Relaxed crystal structures

La3BiCu2O8 (P4mm), relaxed in r2SCAN:
{"group": "P4mm", "cell": {"a": 3.977, "c": 12.587}, "sites": [["La", "1a", 0, 0, 0], ["La", "1a", 0, 0, 0.2972], ["La", "1b", 0.5, 0.5, 0.5021], ["Bi", "1b", 0.5, 0.5, 0.7989], ["Cu", "1a", 0, 0, 0.6477], ["Cu", "1b", 0.5, 0.5, 0.1441], ["O", "2c", 0.5, 0, 0.141], ["O", "2c", 0.5, 0, 0.3955], ["O", "2c", 0.5, 0, 0.6426], ["O", "2c", 0.5, 0, 0.8927]]}

La3BiCu2O8 (Amm2), relaxed in r2SCAN:
{"group": "Amm2", "cell": {"a": 5.623, "b": 5.622, "c": 12.671}, "sites": [["Cu", "2a", 0, 0, 0], ["Cu", "2b", 0.5, 0, 0.5001], ["Bi", "2a", 0, 0, 0.3346], ["La", "2a", 0, 0, 0.6394], ["La", "2b", 0.5, 0, 0.8548], ["La", "2b", 0.5, 0, 0.145], ["O", "8f", 0.2563, 0.2439, 0.0052], ["O", "8f", 0.2459, 0.2486, 0.2503]]}
